Relaxed structures from a DFT study of an adlayer of C6H6 on Al-terminated γ-TiAl(110)

They can include metastable forms and reference structures, such as a clean host or a free molecule. Learned potentials proposed many of the starting structures, and made any amorphous part.

A slab (Al48C24H24Ti36), relaxed in rev-vdW-DF2 with the first 48 atoms held:
132
Lattice="12.1905 0 0 -4.0635 11.2331 0 0 0 27.5" pbc="T T F"
Al 0 1.404 6
Al 4.064 1.404 6
Al 8.127 1.404 6
Al 0 4.212 6
Al 4.064 4.212 6
Al 8.127 4.212 6
Al 0 7.021 6
Al 4.064 7.021 6
Al 8.127 7.021 6
Al 0 9.829 6
Al 4.064 9.829 6
Al 8.127 9.829 6
Ti 2.032 0 7.404
Ti 6.095 0 7.404
Ti 10.159 0 7.404
Ti 2.032 2.808 7.404
Ti 6.095 2.808 7.404
Ti 10.159 2.808 7.404
Ti -2.032 5.617 7.404
Ti 2.032 5.617 7.404
Ti 6.095 5.617 7.404
Ti -2.032 8.425 7.404
Ti 2.032 8.425 7.404
Ti 6.095 8.425 7.404
Al 0 1.404 8.808
Al 4.064 1.404 8.808
Al 8.127 1.404 8.808
Al 0 4.212 8.808
Al 4.064 4.212 8.808
Al 8.127 4.212 8.808
Al 0 7.021 8.808
Al 4.064 7.021 8.808
Al 8.127 7.021 8.808
Al 0 9.829 8.808
Al 4.064 9.829 8.808
Al 8.127 9.829 8.808
Ti 2.032 0 10.212
Ti 6.095 0 10.212
Ti 10.159 0 10.212
Ti 2.032 2.808 10.212
Ti 6.095 2.808 10.212
Ti 10.159 2.808 10.212
Ti -2.032 5.617 10.212
Ti 2.032 5.617 10.212
Ti 6.095 5.617 10.212
Ti -2.032 8.425 10.212
Ti 2.032 8.425 10.212
Ti 6.095 8.425 10.212
Al 0.003 1.406 11.638
Al 4.064 1.407 11.632
Al 8.124 1.403 11.637
Al -0.001 4.211 11.639
Al 4.065 4.217 11.638
Al 8.126 4.21 11.635
Al -0.003 7.019 11.637
Al 4.067 7.023 11.639
Al 8.127 7.024 11.632
Al -0.001 9.827 11.635
Al 4.062 9.828 11.64
Al 8.128 9.833 11.638
Ti 6.078 -0.001 13.049
Ti 10.157 0.003 13.05
Ti 6.09 2.812 13.044
Ti 10.153 2.802 13.049
Ti 2.03 5.619 13.049
Ti 10.142 5.615 13.048
Ti -2.037 8.429 13.043
Ti 2.026 8.419 13.049
Ti 2.044 0.006 13.052
Ti 2.042 2.812 13.057
Ti 6.107 5.622 13.052
Ti 6.105 8.428 13.058
Al 0.01 1.405 14.373
Al 4.073 1.408 14.385
Al 8.11 1.403 14.366
Al -0.009 4.212 14.365
Al 4.069 4.224 14.367
Al 8.13 4.209 14.378
Al -0.017 7.019 14.365
Al 4.072 7.022 14.374
Al 8.137 7.024 14.384
Al 0.002 9.826 14.378
Al 4.054 9.829 14.365
Al 8.133 9.84 14.367
H 10.477 2.264 16.93
H 2.282 7.853 16.905
H 5.551 11.171 17.023
H 1.446 5.521 17.085
H 2.691 1.831 17.282
H 6.77 7.407 17.297
H 4.934 2.916 17.405
H 8.995 8.531 17.404
C 3.58 1.232 17.494
C 7.671 6.824 17.503
C 10.928 1.545 17.62
C 4.839 1.839 17.563
C 2.762 7.155 17.596
C 8.919 7.452 17.562
H -1.593 10.619 17.636
C 10.436 0.238 17.679
H 6.594 4.96 17.656
C 7.572 5.443 17.705
C 2.288 5.845 17.705
C -0.607 11.086 17.694
C 5.973 1.067 17.829
C -2.121 6.699 17.817
H 6.958 1.539 17.876
H -1.145 7.187 17.856
C 8.722 4.693 17.96
C 9.969 5.322 18.014
C 0.527 10.317 17.959
C 1.785 10.925 18.026
H 8.65 3.615 18.122
H 0.436 9.241 18.121
H -1.323 4.734 18.215
H 2.67 10.323 18.236
H 4.239 8.583 18.267
C -0.189 1.922 18.43
H 0.202 2.941 18.38
C 3.861 7.562 18.358
C 6.954 10.545 18.547
C 2.91 4.946 18.573
H 6.576 9.522 18.59
H 2.545 3.92 18.655
C 4.483 6.664 19.227
C 0.394 0.996 19.298
C 4.009 5.355 19.334
C 8.03 10.923 19.356
H 5.345 6.981 19.818
H 1.238 1.289 19.925
H 4.498 4.65 20.009
H 8.488 10.196 20.029

A slab (Al48C30H30Ti36), relaxed in rev-vdW-DF2 with the first 48 atoms held:
144
Lattice="12.1905 0 0 -4.0635 11.2331 0 0 0 27.5" pbc="T T F"
Al 0 1.404 6
Al 4.064 1.404 6
Al 8.127 1.404 6
Al 0 4.212 6
Al 4.064 4.212 6
Al 8.127 4.212 6
Al 0 7.021 6
Al 4.064 7.021 6
Al 8.127 7.021 6
Al 0 9.829 6
Al 4.064 9.829 6
Al 8.127 9.829 6
Ti 2.032 0 7.404
Ti 6.095 0 7.404
Ti 10.159 0 7.404
Ti 2.032 2.808 7.404
Ti 6.095 2.808 7.404
Ti 10.159 2.808 7.404
Ti -2.032 5.617 7.404
Ti 2.032 5.617 7.404
Ti 6.095 5.617 7.404
Ti -2.032 8.425 7.404
Ti 2.032 8.425 7.404
Ti 6.095 8.425 7.404
Al 0 1.404 8.808
Al 4.064 1.404 8.808
Al 8.127 1.404 8.808
Al 0 4.212 8.808
Al 4.064 4.212 8.808
Al 8.127 4.212 8.808
Al 0 7.021 8.808
Al 4.064 7.021 8.808
Al 8.127 7.021 8.808
Al 0 9.829 8.808
Al 4.064 9.829 8.808
Al 8.127 9.829 8.808
Ti 2.032 0 10.212
Ti 6.095 0 10.212
Ti 10.159 0 10.212
Ti 2.032 2.808 10.212
Ti 6.095 2.808 10.212
Ti 10.159 2.808 10.212
Ti -2.032 5.617 10.212
Ti 2.032 5.617 10.212
Ti 6.095 5.617 10.212
Ti -2.032 8.425 10.212
Ti 2.032 8.425 10.212
Ti 6.095 8.425 10.212
Al -0.001 1.404 11.64
Al 4.062 1.405 11.637
Al 8.129 1.405 11.636
Al 0 4.212 11.638
Al 4.064 4.211 11.635
Al 8.127 4.213 11.638
Al -0.002 7.02 11.641
Al 4.063 7.021 11.635
Al 8.129 7.02 11.638
Al 0 9.826 11.635
Al 4.063 9.828 11.635
Al 8.127 9.831 11.638
Ti 6.095 -0.001 13.044
Ti 6.097 2.807 13.046
Ti 2.03 5.614 13.048
Ti 6.095 5.619 13.049
Ti 6.095 8.425 13.041
Ti -2.03 11.231 13.046
Ti 10.151 0.002 13.056
Ti 2.03 2.81 13.057
Ti 10.154 2.808 13.053
Ti 10.154 5.616 13.055
Ti -2.038 8.426 13.058
Ti 2.033 8.423 13.053
Al 0.003 1.4 14.371
Al 4.064 1.404 14.368
Al 8.124 1.404 14.382
Al 0.001 4.212 14.377
Al 4.076 4.213 14.367
Al 8.121 4.213 14.375
Al -0.002 7.02 14.375
Al 4.065 7.021 14.368
Al 8.126 7.024 14.385
Al 0.011 9.83 14.367
Al 4.064 9.826 14.366
Al 8.123 9.83 14.373
H 6.028 0.223 16.695
H 10.317 3.137 16.723
H 2.136 5.31 16.665
H -1.745 9.955 16.688
H 6.086 6.813 16.852
H 5.98 9.294 17.056
H 6.128 2.639 17.285
H -1.79 5.529 17.404
C 6.731 0.571 17.455
C 2.788 5.503 17.521
C 6.772 7.337 17.522
H 2.27 1.027 17.617
C -1.231 3.448 17.552
H 3.508 3.469 17.62
C 6.705 8.727 17.647
C -1.148 10.199 17.572
H 2.239 7.587 17.653
C 6.782 1.926 17.795
H -0.349 8.203 17.76
H 3.464 9.832 17.829
H -0.496 1.452 17.918
C -1.192 4.789 17.942
C 2.875 0.256 18.104
C 3.557 4.469 18.06
C 2.839 6.78 18.084
C 3.508 10.891 18.096
C -0.461 2.5 18.229
H 7.763 5.529 18.161
C -0.372 9.212 18.183
C 7.708 6.615 18.266
C 7.567 9.391 18.523
H 7.518 10.478 18.616
C 7.667 2.362 18.783
C -0.391 5.176 19.02
C 8.458 0.096 19.083
H 7.712 3.421 19.051
C 8.567 7.279 19.146
C 4.375 4.711 19.167
C 3.65 7.02 19.196
C 3.602 0.555 19.259
C 0.342 2.889 19.304
H -0.354 6.225 19.325
C 8.495 8.668 19.276
C 0.357 9.512 19.335
C 8.504 1.449 19.427
H 4.982 3.904 19.584
H 3.695 8.018 19.637
H 5.054 10.614 19.58
H 3.575 1.565 19.675
C 0.373 4.228 19.701
C 4.416 5.985 19.738
H 9.295 6.711 19.728
H 0.945 2.147 19.831
H 0.967 8.742 19.813
C 0.308 10.799 19.876
H -3.015 9.191 19.952
H 9.205 1.796 20.189
H 1.012 4.537 20.531
H 5.061 6.178 20.597
H 0.887 11.037 20.77

A slab (Al48C30H30Ti36), relaxed in rev-vdW-DF2 with the first 48 atoms held:
144
Lattice="12.1905 0 0 -4.0635 11.2331 0 0 0 27.5" pbc="T T F"
Al 0 1.404 6
Al 4.064 1.404 6
Al 8.127 1.404 6
Al 0 4.212 6
Al 4.064 4.212 6
Al 8.127 4.212 6
Al 0 7.021 6
Al 4.064 7.021 6
Al 8.127 7.021 6
Al 0 9.829 6
Al 4.064 9.829 6
Al 8.127 9.829 6
Ti 2.032 0 7.404
Ti 6.095 0 7.404
Ti 10.159 0 7.404
Ti 2.032 2.808 7.404
Ti 6.095 2.808 7.404
Ti 10.159 2.808 7.404
Ti -2.032 5.617 7.404
Ti 2.032 5.617 7.404
Ti 6.095 5.617 7.404
Ti -2.032 8.425 7.404
Ti 2.032 8.425 7.404
Ti 6.095 8.425 7.404
Al 0 1.404 8.808
Al 4.064 1.404 8.808
Al 8.127 1.404 8.808
Al 0 4.212 8.808
Al 4.064 4.212 8.808
Al 8.127 4.212 8.808
Al 0 7.021 8.808
Al 4.064 7.021 8.808
Al 8.127 7.021 8.808
Al 0 9.829 8.808
Al 4.064 9.829 8.808
Al 8.127 9.829 8.808
Ti 2.032 0 10.212
Ti 6.095 0 10.212
Ti 10.159 0 10.212
Ti 2.032 2.808 10.212
Ti 6.095 2.808 10.212
Ti 10.159 2.808 10.212
Ti -2.032 5.617 10.212
Ti 2.032 5.617 10.212
Ti 6.095 5.617 10.212
Ti -2.032 8.425 10.212
Ti 2.032 8.425 10.212
Ti 6.095 8.425 10.212
Al 0 1.402 11.632
Al 4.066 1.404 11.638
Al 8.124 1.405 11.643
Al 0 4.211 11.634
Al 4.064 4.214 11.639
Al 8.126 4.208 11.637
Al 0.003 7.02 11.634
Al 4.064 7.02 11.64
Al 8.125 7.02 11.636
Al 0.001 9.828 11.635
Al 4.064 9.83 11.638
Al 8.126 9.826 11.635
Ti 2.035 2.806 13.037
Ti -2.031 5.614 13.044
Ti -2.03 8.419 13.042
Ti 2.03 8.425 13.048
Ti -2.031 11.23 13.043
Ti 6.094 11.23 13.049
Ti 6.087 0 13.054
Ti 6.08 2.808 13.066
Ti 10.166 2.804 13.053
Ti 2.029 5.619 13.052
Ti 6.092 5.613 13.051
Ti 6.091 8.424 13.06
Al 0.009 1.399 14.359
Al 4.053 1.4 14.395
Al 8.123 1.404 14.375
Al 0.005 4.21 14.361
Al 4.052 4.213 14.387
Al 8.139 4.209 14.362
Al 0.003 7.021 14.375
Al 4.062 7.02 14.378
Al 8.13 7.018 14.367
Al -0.007 9.823 14.366
Al 4.064 9.829 14.38
Al 8.139 9.825 14.361
H 10.392 0.094 16.655
H 6.485 4.948 16.702
H -1.886 6.035 16.657
H 2.076 10.181 16.79
H 1.31 2.71 16.952
H 2.205 7.715 17.072
H 2.284 0.437 17.154
H -2.086 8.454 17.189
C 2.273 2.576 17.45
C -1.311 6.46 17.484
C 10.944 0.282 17.58
C 2.826 1.298 17.555
C 7.064 5.154 17.607
C 2.731 9.755 17.555
H 10.306 2.342 17.715
H 6.461 7.226 17.689
C 2.809 8.367 17.709
H 7.667 9.506 17.693
H 7.808 3.134 17.772
C -1.435 7.816 17.796
H 2.518 4.679 17.868
C 2.954 3.681 17.962
H -0.377 4.581 17.998
H 7.495 0.445 18.243
C 4.065 1.125 18.18
C 10.885 1.54 18.184
C 7.798 4.134 18.216
C -0.473 5.642 18.245
C 7.043 6.433 18.167
C 7.629 10.492 18.166
H 4.503 0.128 18.265
C 3.487 10.595 18.375
C 4.19 3.507 18.591
C 4.744 2.229 18.699
C 3.647 7.824 18.684
H 3.713 6.741 18.807
C -0.732 8.35 18.877
H 4.732 4.367 18.99
H -0.826 9.411 19.121
H 5.71 2.096 19.19
C 0.231 6.176 19.326
C 7.747 6.687 19.346
C -0.625 1.77 19.382
C 8.503 4.389 19.394
C 4.322 10.051 19.353
C -3.878 10.724 19.361
C 4.402 8.665 19.506
C 0.098 7.53 19.644
H 7.729 7.686 19.788
H -3.287 9.926 19.816
H -0.664 2.755 19.854
H 9.075 3.591 19.873
H 0.89 5.537 19.919
C 0.119 0.746 19.971
C 8.474 5.666 19.961
H 4.925 10.707 19.984
H 5.061 8.236 20.264
H 0.659 7.952 20.48
H 0.659 0.93 20.901
H 9.033 5.869 20.876

A slab (Al48C30H30Ti36), relaxed in rev-vdW-DF2 with the first 48 atoms held:
144
Lattice="12.1905 0 0 -4.0635 11.2331 0 0 0 27.5" pbc="T T F"
Al 0 1.404 6
Al 4.064 1.404 6
Al 8.127 1.404 6
Al 0 4.212 6
Al 4.064 4.212 6
Al 8.127 4.212 6
Al 0 7.021 6
Al 4.064 7.021 6
Al 8.127 7.021 6
Al 0 9.829 6
Al 4.064 9.829 6
Al 8.127 9.829 6
Ti 2.032 0 7.404
Ti 6.095 0 7.404
Ti 10.159 0 7.404
Ti 2.032 2.808 7.404
Ti 6.095 2.808 7.404
Ti 10.159 2.808 7.404
Ti -2.032 5.617 7.404
Ti 2.032 5.617 7.404
Ti 6.095 5.617 7.404
Ti -2.032 8.425 7.404
Ti 2.032 8.425 7.404
Ti 6.095 8.425 7.404
Al 0 1.404 8.808
Al 4.064 1.404 8.808
Al 8.127 1.404 8.808
Al 0 4.212 8.808
Al 4.064 4.212 8.808
Al 8.127 4.212 8.808
Al 0 7.021 8.808
Al 4.064 7.021 8.808
Al 8.127 7.021 8.808
Al 0 9.829 8.808
Al 4.064 9.829 8.808
Al 8.127 9.829 8.808
Ti 2.032 0 10.212
Ti 6.095 0 10.212
Ti 10.159 0 10.212
Ti 2.032 2.808 10.212
Ti 6.095 2.808 10.212
Ti 10.159 2.808 10.212
Ti -2.032 5.617 10.212
Ti 2.032 5.617 10.212
Ti 6.095 5.617 10.212
Ti -2.032 8.425 10.212
Ti 2.032 8.425 10.212
Ti 6.095 8.425 10.212
Al 0 1.402 11.634
Al 4.064 1.404 11.635
Al 8.127 1.406 11.638
Al -0.001 4.212 11.637
Al 4.065 4.213 11.636
Al 8.128 4.212 11.637
Al 0.002 7.02 11.633
Al 4.063 7.02 11.637
Al 8.127 7.022 11.637
Al 0 9.83 11.635
Al 4.065 9.829 11.637
Al 8.126 9.828 11.64
Ti 6.096 0.001 13.043
Ti 2.03 2.806 13.044
Ti 10.16 2.805 13.047
Ti 2.032 5.615 13.049
Ti 6.093 5.616 13.048
Ti -2.03 8.423 13.046
Ti 2.032 8.426 13.046
Ti 2.033 0 13.055
Ti 6.091 2.812 13.058
Ti -2.032 5.619 13.053
Ti 6.088 8.424 13.058
Ti 6.088 11.231 13.055
Al 0.006 1.403 14.367
Al 4.069 1.405 14.369
Al 8.124 1.406 14.373
Al -0.002 4.212 14.369
Al 4.06 4.211 14.376
Al 8.136 4.213 14.369
Al 0.013 7.022 14.365
Al 4.059 7.018 14.372
Al 8.128 7.02 14.372
Al 0.002 9.829 14.367
Al 4.058 9.83 14.388
Al 8.129 9.826 14.371
H 1.927 2.686 16.64
H 10.497 0.808 16.657
H 6.171 5.538 16.676
H -1.797 7.465 16.672
H 2.044 8.828 16.875
H 5.915 0.074 16.962
C 2.658 2.91 17.421
H 2.237 5.03 17.416
H 6.445 7.886 17.448
C 11.085 1.109 17.528
H 10.368 3.147 17.49
C 6.853 5.765 17.499
C -1.167 7.672 17.543
C 2.719 9.406 17.512
H 3.276 0.852 17.634
H -1.752 9.748 17.647
C 2.602 10.798 17.571
H -0.417 5.651 17.67
H 7.442 3.707 17.769
H 7.892 10.385 17.797
C 2.828 4.225 17.862
C 7.003 7.083 17.938
C 3.417 1.879 17.98
C 10.998 2.418 18.009
C 7.569 4.736 18.116
C -0.399 6.653 18.11
C -1.153 8.953 18.101
C 11.894 0.175 18.18
H 3.782 7.669 18.227
C 3.687 8.756 18.28
C 7.514 0.302 18.4
H 7.424 1.391 18.441
C 3.751 4.505 18.873
C 4.341 2.161 18.988
C 7.858 7.367 19.006
C 4.532 9.494 19.112
C -0.481 2.787 19.153
C 8.428 5.023 19.178
H 3.891 5.531 19.222
C 0.375 6.911 19.245
C -0.385 9.209 19.238
C 4.413 10.884 19.174
C 0.415 0.544 19.322
H 4.937 1.356 19.424
C 4.506 3.474 19.436
H 7.978 8.397 19.352
H -0.545 3.81 19.531
C 8.569 6.339 19.626
H 8.989 4.219 19.66
H 0.981 6.115 19.687
H 5.29 8.983 19.71
H -0.37 10.21 19.677
H 9.145 0.229 19.815
C 0.32 1.85 19.811
C 0.377 8.187 19.812
H -3.013 11.049 19.831
H 5.234 3.699 20.218
H 9.249 6.567 20.449
H 0.887 2.143 20.696
H 0.989 8.392 20.693

A slab (Al48C30H30Ti36), relaxed in rev-vdW-DF2 with the first 48 atoms held:
144
Lattice="12.1905 0 0 -4.0635 11.2331 0 0 0 27.5" pbc="T T F"
Al 0 1.404 6
Al 4.064 1.404 6
Al 8.127 1.404 6
Al 0 4.212 6
Al 4.064 4.212 6
Al 8.127 4.212 6
Al 0 7.021 6
Al 4.064 7.021 6
Al 8.127 7.021 6
Al 0 9.829 6
Al 4.064 9.829 6
Al 8.127 9.829 6
Ti 2.032 0 7.404
Ti 6.095 0 7.404
Ti 10.159 0 7.404
Ti 2.032 2.808 7.404
Ti 6.095 2.808 7.404
Ti 10.159 2.808 7.404
Ti -2.032 5.617 7.404
Ti 2.032 5.617 7.404
Ti 6.095 5.617 7.404
Ti -2.032 8.425 7.404
Ti 2.032 8.425 7.404
Ti 6.095 8.425 7.404
Al 0 1.404 8.808
Al 4.064 1.404 8.808
Al 8.127 1.404 8.808
Al 0 4.212 8.808
Al 4.064 4.212 8.808
Al 8.127 4.212 8.808
Al 0 7.021 8.808
Al 4.064 7.021 8.808
Al 8.127 7.021 8.808
Al 0 9.829 8.808
Al 4.064 9.829 8.808
Al 8.127 9.829 8.808
Ti 2.032 0 10.212
Ti 6.095 0 10.212
Ti 10.159 0 10.212
Ti 2.032 2.808 10.212
Ti 6.095 2.808 10.212
Ti 10.159 2.808 10.212
Ti -2.032 5.617 10.212
Ti 2.032 5.617 10.212
Ti 6.095 5.617 10.212
Ti -2.032 8.425 10.212
Ti 2.032 8.425 10.212
Ti 6.095 8.425 10.212
Al 0.003 1.405 11.635
Al 4.064 1.403 11.635
Al 8.124 1.406 11.642
Al 0.002 4.212 11.639
Al 4.064 4.215 11.637
Al 8.125 4.209 11.64
Al 0.002 7.019 11.634
Al 4.064 7.023 11.638
Al 8.126 7.019 11.633
Al 0 9.828 11.634
Al 4.065 9.833 11.637
Al 8.126 9.829 11.638
Ti 2.046 2.809 13.046
Ti 2.035 5.622 13.047
Ti 6.088 5.617 13.049
Ti -2.034 8.419 13.04
Ti 2.031 8.429 13.045
Ti -2.027 11.231 13.042
Ti 6.084 0.001 13.05
Ti 10.161 0.004 13.052
Ti 6.073 2.81 13.059
Ti 10.166 2.806 13.054
Ti -2.03 5.614 13.05
Ti 6.093 8.426 13.053
Al 0.02 1.405 14.362
Al 4.053 1.399 14.4
Al 8.115 1.406 14.37
Al 0.01 4.213 14.37
Al 4.054 4.219 14.396
Al 8.128 4.209 14.365
Al 0.01 7.023 14.369
Al 4.061 7.027 14.373
Al 8.13 7.02 14.36
Al -0.007 9.822 14.363
Al 4.069 9.833 14.373
Al 8.133 9.828 14.369
H 6.5 6.046 16.625
H 10.285 0.866 16.717
H -1.888 6.86 16.662
H 2.21 10.077 16.656
H 2.223 7.678 17.279
H -1.966 9.252 17.31
H 2.325 0.525 17.39
H 1.022 2.635 17.414
C 2.842 1.479 17.513
C 2.108 2.667 17.523
C 2.776 9.749 17.533
C 7.003 6.244 17.576
C -1.348 7.2 17.55
H 6.372 8.307 17.643
H 4.803 0.579 17.674
C 10.764 1.083 17.676
C 4.233 1.511 17.66
C 2.765 3.891 17.662
H 2.193 4.822 17.653
C 4.888 2.736 17.814
H 9.903 3.058 17.833
C 4.157 3.926 17.807
H 7.76 4.231 17.767
H 7.71 10.409 17.766
H 5.973 2.763 17.933
H 4.672 4.882 17.929
C 2.784 8.396 17.884
C -1.401 8.544 17.925
H 7.548 0.501 18.017
H -0.586 5.236 18.02
C 6.931 7.515 18.148
C 7.701 5.222 18.225
C 11.599 0.132 18.267
C 10.541 2.308 18.31
C -0.626 6.287 18.32
C 3.48 10.678 18.302
C 3.489 7.977 19.011
C -0.741 8.974 19.078
H 3.498 6.92 19.292
C 7.556 7.76 19.373
H -0.773 10.027 19.37
C 4.186 10.258 19.432
C 0.015 0.401 19.495
C 11.146 2.576 19.54
C 8.317 5.466 19.452
C 0.032 6.714 19.475
H 7.496 8.752 19.825
C 4.185 8.908 19.787
C -0.028 8.057 19.855
H -1.208 3.537 20.034
H 8.855 4.665 19.963
C 8.246 6.738 20.025
H -3.386 10.894 19.952
H 4.745 10.983 20.027
C -0.214 1.622 20.134
H 0.602 6.002 20.076
H 0.501 8.396 20.748
H 4.741 8.574 20.665
H 8.74 6.934 20.979
H 0.266 1.836 21.09

A slab (Al48C30H30Ti36), relaxed in rev-vdW-DF2 with the first 48 atoms held:
144
Lattice="12.1905 0 0 -4.0635 11.2331 0 0 0 27.5" pbc="T T F"
Al 0 1.404 6
Al 4.064 1.404 6
Al 8.127 1.404 6
Al 0 4.212 6
Al 4.064 4.212 6
Al 8.127 4.212 6
Al 0 7.021 6
Al 4.064 7.021 6
Al 8.127 7.021 6
Al 0 9.829 6
Al 4.064 9.829 6
Al 8.127 9.829 6
Ti 2.032 0 7.404
Ti 6.095 0 7.404
Ti 10.159 0 7.404
Ti 2.032 2.808 7.404
Ti 6.095 2.808 7.404
Ti 10.159 2.808 7.404
Ti -2.032 5.617 7.404
Ti 2.032 5.617 7.404
Ti 6.095 5.617 7.404
Ti -2.032 8.425 7.404
Ti 2.032 8.425 7.404
Ti 6.095 8.425 7.404
Al 0 1.404 8.808
Al 4.064 1.404 8.808
Al 8.127 1.404 8.808
Al 0 4.212 8.808
Al 4.064 4.212 8.808
Al 8.127 4.212 8.808
Al 0 7.021 8.808
Al 4.064 7.021 8.808
Al 8.127 7.021 8.808
Al 0 9.829 8.808
Al 4.064 9.829 8.808
Al 8.127 9.829 8.808
Ti 2.032 0 10.212
Ti 6.095 0 10.212
Ti 10.159 0 10.212
Ti 2.032 2.808 10.212
Ti 6.095 2.808 10.212
Ti 10.159 2.808 10.212
Ti -2.032 5.617 10.212
Ti 2.032 5.617 10.212
Ti 6.095 5.617 10.212
Ti -2.032 8.425 10.212
Ti 2.032 8.425 10.212
Ti 6.095 8.425 10.212
Al -0.001 1.405 11.639
Al 4.063 1.404 11.635
Al 8.128 1.409 11.637
Al 0.003 4.213 11.636
Al 4.063 4.212 11.635
Al 8.124 4.215 11.641
Al 0.001 7.02 11.639
Al 4.064 7.024 11.635
Al 8.125 7.019 11.642
Al 0.001 9.827 11.634
Al 4.064 9.833 11.636
Al 8.126 9.827 11.633
Ti 6.093 0.006 13.044
Ti 10.157 0.003 13.05
Ti 2.037 2.806 13.044
Ti 6.083 2.81 13.05
Ti 2.047 5.619 13.047
Ti 2.036 8.431 13.043
Ti 6.086 8.427 13.049
Ti -2.035 11.228 13.042
Ti 10.16 2.814 13.055
Ti -2.026 5.616 13.054
Ti 6.072 5.62 13.057
Ti -2.03 8.423 13.054
Al 0.004 1.404 14.371
Al 4.056 1.399 14.366
Al 8.132 1.409 14.373
Al 0.02 4.214 14.364
Al 4.052 4.211 14.397
Al 8.112 4.215 14.367
Al 0.011 7.022 14.371
Al 4.054 7.031 14.396
Al 8.122 7.019 14.37
Al 0.011 9.831 14.366
Al 4.058 9.839 14.367
Al 8.13 9.829 14.361
H 6.425 9.226 16.604
H 6.287 1.839 16.654
H 10.154 4.236 16.737
H -1.883 9.996 16.68
H 2.169 10.656 17.209
H 2.043 1.16 17.291
H 10.395 0.285 17.549
C 6.82 1.475 17.536
H 2.214 3.558 17.494
H 0.994 5.716 17.488
C 2.772 4.495 17.559
C 4.168 4.476 17.644
C 2.084 5.71 17.551
C 2.792 6.91 17.612
H 2.255 7.863 17.588
C 6.923 9.443 17.554
C -1.373 10.357 17.578
H 4.702 3.523 17.672
C -1.56 4.414 17.705
C 4.875 5.68 17.72
C 4.19 6.897 17.697
C 6.791 0.113 17.849
H -0.627 2.468 17.763
H 5.965 5.668 17.786
H 7.622 7.418 17.823
H 4.743 7.836 17.764
C 2.605 0.472 17.931
H 9.847 6.419 17.893
H 7.559 3.43 18.093
H -0.589 8.413 18.098
C 6.871 10.733 18.085
C 7.587 8.426 18.245
C 7.523 2.367 18.349
C -0.767 3.42 18.282
C -1.737 5.636 18.358
C -0.657 9.467 18.381
C 3.393 10.88 18.983
C 3.227 0.93 19.094
H 3.374 9.817 19.233
C 7.487 11.003 19.308
H 3.167 1.985 19.37
C 8.187 1.9 19.485
C -0.152 3.647 19.515
C 8.198 8.697 19.469
C -0.037 9.924 19.546
C -1.127 5.86 19.594
H 11.502 0.775 19.73
C 8.148 0.541 19.803
C 3.935 0.038 19.903
H 0.483 2.877 19.96
H 8.713 7.902 20.012
C 8.15 9.988 20
H 8.743 2.597 20.117
H -1.257 6.818 20.104
C -0.335 4.866 20.173
H 0.529 9.23 20.172
H 8.674 0.172 20.686
H 4.434 0.398 20.804
H -3.552 10.205 20.951
H 0.151 5.045 21.134
